Relaxed surfaces of TlGd4Al3Ta2O16 (C2/c)

Miller indices refer to the conventional cell with roughly a = 44.5 Å, b = 5.3 Å, c = 5.3 Å, beta = 96.2°. A slab's termination, or an adsorbate's site, needn't be the most stable one. Unless it was free, the lattice is the bulk crystal's, which may come from another functional.

A (001) slab (12 Al, 16 Gd, 64 O, 8 Ta and 4 Tl atoms), relaxed in r2SCAN+rVV10 with the first 39 atoms held:
104
Lattice="5.259 0 0 2.6295 22.235 0 0 0 26.9115" pbc="T T F"
O 5.453 7.883 11.431
O 4.358 17.499 11.636
Al 3.946 15.653 11.727
O 5.48 4.782 11.756
O 3.552 13.804 11.846
Gd 1.359 10.116 12.107
Al 3.944 11.974 12.13
Gd 6.53 13.832 12.152
O 4.337 10.144 12.413
Al 3.943 8.295 12.532
O 2.408 19.166 12.503
O 3.531 6.449 12.623
O 2.435 16.065 12.828
Ta 3.958 4.173 12.988
Gd 1.287 6.506 12.975
O 4.903 19.855 12.995
O 4.387 2.476 13.284
O 2.446 11.807 13.299
O 5.066 15.516 13.287
Tl 1.279 0.999 13.456
O 2.436 8.717 13.624
O 5.076 12.426 13.612
O 7.017 21.758 13.627
O 2.274 4.378 13.917
Gd 3.917 17.728 13.937
Ta 6.588 20.06 13.923
O 5.065 8.169 14.084
O 6.16 17.784 14.288
O 5.038 5.068 14.409
Al 6.572 15.938 14.379
O 1.707 14.089 14.498
Gd 3.9 10.402 14.76
Al 6.574 12.259 14.782
Gd 3.988 14.117 14.804
O 6.181 10.43 15.065
Al 1.316 8.581 15.185
O 2.851 19.451 15.155
O 1.728 6.735 15.276
O 2.823 16.35 15.48
O 4.917 18.958 7.706
O 7.025 20.946 8.082
O 4.933 15.136 8.173
Tl 1.221 0.169 8.5
O 4.928 11.7 8.541
Gd 4.104 17.088 8.699
Ta 6.435 19.372 8.681
O 4.954 7.833 8.919
O 6.429 17.175 8.896
O 5.072 4.566 9.096
O 1.712 13.504 9.139
Al 6.45 15.264 9.182
Gd 4.092 9.798 9.428
Gd 3.972 13.493 9.443
Al 6.439 11.758 9.563
O 6.386 9.868 9.685
O 2.872 18.864 9.829
O 1.811 6.201 9.871
Al 1.208 7.951 9.937
O 2.817 15.731 10.133
O 1.067 2.312 10.204
Ta 1.178 4.13 10.238
Gd 3.997 6.224 10.224
O 5.597 19.608 10.357
O 2.809 11.555 10.572
O 5.478 15.298 10.708
O 2.813 8.428 10.908
O 3.486 21.484 10.923
Tl 3.951 1.117 11.045
O 5.465 12.131 11.05
O 3.001 4.127 11.241
Gd 6.649 17.425 11.337
Ta 3.877 19.787 11.298
Ta 1.239 4.404 15.645
Gd 4.023 6.791 15.622
O 5.613 20.04 15.626
O 0.815 2.706 15.811
O 2.841 12.112 15.843
O 5.438 15.788 15.975
O 2.855 8.963 16.182
O 5.436 12.684 16.319
O 2.956 4.607 16.555
Gd 6.631 18.018 16.708
Ta 3.824 20.106 16.679
O 3.762 21.894 16.661
O 5.461 8.506 16.775
Tl 4.289 1.064 16.926
Al 3.836 16.274 16.98
O 5.497 5.318 17.116
O 4.447 18.002 17.066
O 3.757 14.363 17.223
Al 3.807 12.471 17.34
Gd 1.341 10.719 17.473
Gd 6.711 14.429 17.496
Al 3.819 8.962 17.717
O 4.34 10.732 17.756
O 2.421 19.686 17.794
O 3.774 7.08 17.957
O 2.315 16.385 17.99
Ta 3.806 4.769 18.246
Gd 1.498 7.113 18.253
O 2.294 12.531 18.357
O 2.305 9.101 18.733
O 4.27 3.159 18.761
O 2.345 5.31 19.257
